Relaxed crystal structures

V4Ni5 (I4/mmm), relaxed in r2SCAN:
{"group": "I4/mmm", "cell": {"a": 7.854, "c": 3.386}, "sites": [["V", "8i", 0.3254, 0, 0], ["Ni", "2a", 0, 0, 0], ["Ni", "8h", 0.3365, 0.3365, 0]]}

V3Ni2N (P4132), relaxed in r2SCAN:
{"group": "P4_132", "cell": {"a": 6.358}, "sites": [["V", "12d", 0.125, 0.2052, 0.4552], ["Ni", "8c", 0.0693, 0.0693, 0.0693], ["N", "4a", 0.375, 0.375, 0.375]]}

VNiB (F-43m), relaxed in r2SCAN:
{"group": "F-43m", "cell": {"a": 5.001}, "sites": [["V", "4a", 0, 0, 0], ["Ni", "4b", 0.5, 0.5, 0.5], ["B", "4c", 0.25, 0.25, 0.25]]}
